Relaxed structures from a DFT study of MoF6 adsorbed on Si-terminated Mo5Si3(110)

They can include metastable forms and reference structures, such as a clean host or a free molecule. Learned potentials proposed many of the starting structures, and made any amorphous part.

A slab (F6Mo31Si24, net moment 1.6 μB), relaxed in rev-vdW-DF2 with the first 21 atoms held:
61
Lattice="10.0396 0 0 -0.743 10.012 0 0 0 25" pbc="T T F"
Si 9.141 0.834 6
Si 7.344 2.503 6
Si 5.547 4.172 6
Si 3.75 5.84 6
Si 1.953 7.509 6
Si 0.156 9.178 6
Mo 6.842 0.161 7.01
Mo 1.4 1.508 7.01
Mo 3.248 3.498 7.01
Mo 7.846 4.845 7.01
Mo -0.346 6.835 7.01
Mo 4.251 8.183 7.01
Si 4.121 0.834 7.129
Si 0.527 4.172 7.129
Si 6.973 7.509 7.129
Mo 8.93 2.409 8.058
Mo 5.758 2.597 8.058
Mo 5.335 5.746 8.058
Mo 2.164 5.935 8.058
Mo 1.741 9.083 8.058
Mo 8.61 9.272 8.058
Mo 5.01 0.01 9.402
Si 0.775 0.822 9.379
Si 7.476 0.831 9.382
Mo 3.236 1.659 9.431
Mo 1.411 3.344 9.439
Si 3.874 4.164 9.391
Si 7.217 4.17 9.379
Mo -0.356 5 9.408
Mo 7.854 6.691 9.423
Si 0.295 7.519 9.389
Si 3.613 7.516 9.382
Mo 6.094 8.323 9.43
Mo 8.96 2.424 10.728
Mo 5.728 2.595 10.743
Mo 5.344 5.752 10.736
Mo 2.174 5.889 10.731
Mo 1.756 9.127 10.789
Mo 8.6 9.257 10.754
Mo 6.84 0.155 11.724
Mo 7.85 4.87 11.727
Mo -0.348 6.842 11.737
Mo 4.282 8.175 11.725
Si 4.207 0.76 11.757
Mo 1.407 1.577 11.786
Mo 3.226 3.477 11.832
Si 0.452 4.252 11.782
Si 6.982 7.507 11.854
Si 9.119 0.868 12.738
Si 7.345 2.515 12.743
Si 1.956 7.45 12.726
Si 5.565 4.179 12.78
Si 3.769 5.85 12.781
Si 0.177 9.188 12.813
F 2.277 2.411 13.621
F 0.429 9.406 14.51
F 3.639 0.387 14.597
F 0.436 1.823 15.394
Mo 2.2 1.228 15.454
F 3.082 2.662 16.239
F 2.162 0.24 17.028

A slab (F6Mo31Si24, net moment 1.8 μB), relaxed in rev-vdW-DF2 with the first 21 atoms held:
61
Lattice="10.0396 0 0 -0.743 10.012 0 0 0 25" pbc="T T F"
Si 9.141 0.834 6
Si 7.344 2.503 6
Si 5.547 4.172 6
Si 3.75 5.84 6
Si 1.953 7.509 6
Si 0.156 9.178 6
Mo 6.842 0.161 7.01
Mo 1.4 1.508 7.01
Mo 3.248 3.498 7.01
Mo 7.846 4.845 7.01
Mo -0.346 6.835 7.01
Mo 4.251 8.183 7.01
Si 4.121 0.834 7.129
Si 0.527 4.172 7.129
Si 6.973 7.509 7.129
Mo 8.93 2.409 8.058
Mo 5.758 2.597 8.058
Mo 5.335 5.746 8.058
Mo 2.164 5.935 8.058
Mo 1.741 9.083 8.058
Mo 8.61 9.272 8.058
Mo 5.003 0.019 9.429
Si 0.768 0.847 9.374
Si 7.472 0.849 9.384
Mo 3.243 1.653 9.429
Mo 1.412 3.357 9.422
Si 3.888 4.176 9.384
Si 7.209 4.16 9.393
Mo -0.366 4.984 9.432
Mo 7.849 6.678 9.432
Si 0.276 7.506 9.366
Si 3.64 7.503 9.374
Mo 6.095 8.331 9.422
Mo 2.138 5.93 10.705
Mo 1.767 9.11 10.718
Mo 8.607 9.245 10.705
Mo 8.956 2.436 10.762
Mo 5.722 2.558 10.784
Mo 5.361 5.774 10.762
Mo 6.848 0.119 11.724
Mo 1.42 1.509 11.727
Mo 3.207 3.5 11.724
Mo -0.324 6.859 11.706
Mo 4.252 8.201 11.727
Si 0.544 4.171 11.817
Mo 7.856 4.856 11.807
Si 6.971 7.524 11.817
Si 4.122 0.834 11.86
Si 9.157 0.757 12.723
Si 7.377 2.427 12.748
Si 5.47 4.198 12.749
Si 3.672 5.849 12.723
Si 1.945 7.523 12.754
Si 0.171 9.17 12.754
F 8.132 5.153 13.977
F 7.599 2.605 14.468
F 5.633 4.434 14.468
Mo 7.46 4.426 15.707
F 9.154 4.303 16.478
F 7.216 6.108 16.48
F 6.418 3.309 16.742

A slab (F6Mo31Si24, net moment 1.8 μB), relaxed in rev-vdW-DF2 with the first 21 atoms held:
61
Lattice="10.0396 0 0 -0.743 10.012 0 0 0 25" pbc="T T F"
Si 9.141 0.834 6
Si 7.344 2.503 6
Si 5.547 4.172 6
Si 3.75 5.84 6
Si 1.953 7.509 6
Si 0.156 9.178 6
Mo 6.842 0.161 7.01
Mo 1.4 1.508 7.01
Mo 3.248 3.498 7.01
Mo 7.846 4.845 7.01
Mo -0.346 6.835 7.01
Mo 4.251 8.183 7.01
Si 4.121 0.834 7.129
Si 0.527 4.172 7.129
Si 6.973 7.509 7.129
Mo 8.93 2.409 8.058
Mo 5.758 2.597 8.058
Mo 5.335 5.746 8.058
Mo 2.164 5.935 8.058
Mo 1.741 9.083 8.058
Mo 8.61 9.272 8.058
Mo 4.999 0.012 9.422
Si 0.778 0.838 9.366
Si 7.454 0.841 9.374
Mo 3.245 1.665 9.432
Mo 1.42 3.359 9.432
Si 3.884 4.183 9.392
Si 7.206 4.167 9.383
Mo -0.358 4.986 9.422
Mo 7.851 6.69 9.429
Si 0.287 7.496 9.374
Si 3.623 7.495 9.384
Mo 6.091 8.325 9.429
Mo 8.956 2.413 10.706
Mo 1.744 9.11 10.706
Mo 8.585 9.245 10.717
Mo 5.732 2.57 10.762
Mo 5.371 5.784 10.782
Mo 2.138 5.907 10.762
Mo 6.842 0.141 11.727
Mo 1.378 1.484 11.707
Mo 7.886 4.843 11.724
Mo -0.366 6.834 11.727
Mo 4.246 8.223 11.725
Si 4.123 0.819 11.817
Mo 3.239 3.487 11.808
Si 0.511 4.172 11.817
Si 6.972 7.508 11.86
Si 7.421 2.493 12.723
Si 5.625 4.146 12.749
Si 3.717 5.915 12.748
Si 1.936 7.585 12.723
Si 9.149 0.819 12.754
Si 0.14 9.184 12.754
F 2.959 3.191 13.974
F 5.461 3.909 14.469
F 3.489 5.735 14.467
Mo 3.634 3.914 15.705
F 3.881 2.233 16.474
F 1.935 4.026 16.47
F 4.665 5.039 16.742

A slab (F6Mo31Si24, net moment 1 μB), relaxed in rev-vdW-DF2 with the first 21 atoms held:
61
Lattice="10.0396 0 0 -0.743 10.012 0 0 0 25" pbc="T T F"
Si 9.141 0.834 6
Si 7.344 2.503 6
Si 5.547 4.172 6
Si 3.75 5.84 6
Si 1.953 7.509 6
Si 0.156 9.178 6
Mo 6.842 0.161 7.01
Mo 1.4 1.508 7.01
Mo 3.248 3.498 7.01
Mo 7.846 4.845 7.01
Mo -0.346 6.835 7.01
Mo 4.251 8.183 7.01
Si 4.121 0.834 7.129
Si 0.527 4.172 7.129
Si 6.973 7.509 7.129
Mo 8.93 2.409 8.058
Mo 5.758 2.597 8.058
Mo 5.335 5.746 8.058
Mo 2.164 5.935 8.058
Mo 1.741 9.083 8.058
Mo 8.61 9.272 8.058
Mo 5.002 0.016 9.429
Si 0.769 0.834 9.38
Si 7.473 0.835 9.382
Mo 3.241 1.651 9.428
Mo 1.415 3.346 9.405
Si 3.872 4.178 9.38
Si 7.223 4.174 9.383
Mo -0.36 4.995 9.438
Mo 7.86 6.685 9.44
Si 0.278 7.505 9.386
Si 3.625 7.503 9.381
Mo 6.085 8.333 9.409
Mo 8.931 2.446 10.746
Mo 5.749 2.592 10.725
Mo 5.372 5.749 10.741
Mo 2.129 5.93 10.743
Mo 1.747 9.091 10.73
Mo 8.61 9.235 10.74
Mo 6.837 0.172 11.733
Mo 1.409 1.498 11.729
Mo 3.26 3.489 11.727
Mo 4.243 8.191 11.729
Si 0.616 4.092 11.771
Mo 7.862 4.87 11.815
Mo -0.367 6.818 11.823
Si 6.891 7.585 11.778
Si 4.122 0.834 11.853
Si 9.142 0.833 12.746
Si 3.751 5.84 12.745
Si 7.333 2.494 12.77
Si 5.535 4.16 12.78
Si 1.966 7.518 12.775
Si 0.164 9.19 12.781
F 8.762 5.828 13.613
F 0.879 5.093 14.873
F 8.894 3.484 15.149
Mo 9.224 5.301 15.628
F 7.403 5.569 15.814
F -0.456 7.128 15.915
F 9.632 4.861 17.372

A slab (F6Mo31Si24, net moment 1.1 μB), relaxed in rev-vdW-DF2 with the first 21 atoms held:
61
Lattice="10.0396 0 0 -0.743 10.012 0 0 0 25" pbc="T T F"
Si 9.141 0.834 6
Si 7.344 2.503 6
Si 5.547 4.172 6
Si 3.75 5.84 6
Si 1.953 7.509 6
Si 0.156 9.178 6
Mo 6.842 0.161 7.01
Mo 1.4 1.508 7.01
Mo 3.248 3.498 7.01
Mo 7.846 4.845 7.01
Mo -0.346 6.835 7.01
Mo 4.251 8.183 7.01
Si 4.121 0.834 7.129
Si 0.527 4.172 7.129
Si 6.973 7.509 7.129
Mo 8.93 2.409 8.058
Mo 5.758 2.597 8.058
Mo 5.335 5.746 8.058
Mo 2.164 5.935 8.058
Mo 1.741 9.083 8.058
Mo 8.61 9.272 8.058
Si 0.782 0.819 9.375
Si 7.459 0.823 9.388
Mo 3.242 1.652 9.42
Mo 1.414 3.35 9.425
Si 3.891 4.162 9.376
Si 7.202 4.182 9.375
Mo -0.359 4.993 9.425
Mo 7.852 6.691 9.42
Si 0.272 7.524 9.375
Si 3.634 7.52 9.388
Mo 5.008 0.012 9.453
Mo 6.085 8.332 9.453
Mo 8.959 2.443 10.682
Mo 5.779 2.559 10.745
Mo 5.315 5.785 10.745
Mo 2.136 5.9 10.682
Mo 1.775 9.073 10.752
Mo 8.574 9.282 10.752
Mo 1.439 1.514 11.71
Mo 3.253 3.479 11.718
Mo 7.841 4.865 11.717
Mo -0.385 6.83 11.709
Mo 6.872 0.168 11.848
Si 4.115 0.853 11.819
Si 6.979 7.489 11.82
Mo 4.221 8.174 11.847
Si 0.527 4.172 11.854
Si 9.235 0.941 12.746
Si 5.548 4.172 12.744
Si 1.859 7.403 12.746
Si 7.423 2.569 12.764
Si 3.671 5.774 12.765
Si 0.155 9.178 12.75
F 4.138 8.464 14.016
F 6.215 9.899 14.018
F 6.286 7.532 15.097
F 4.977 0.561 15.547
Mo 5.278 9.035 15.559
F 4.265 8.14 16.835
F 6.485 9.654 16.829
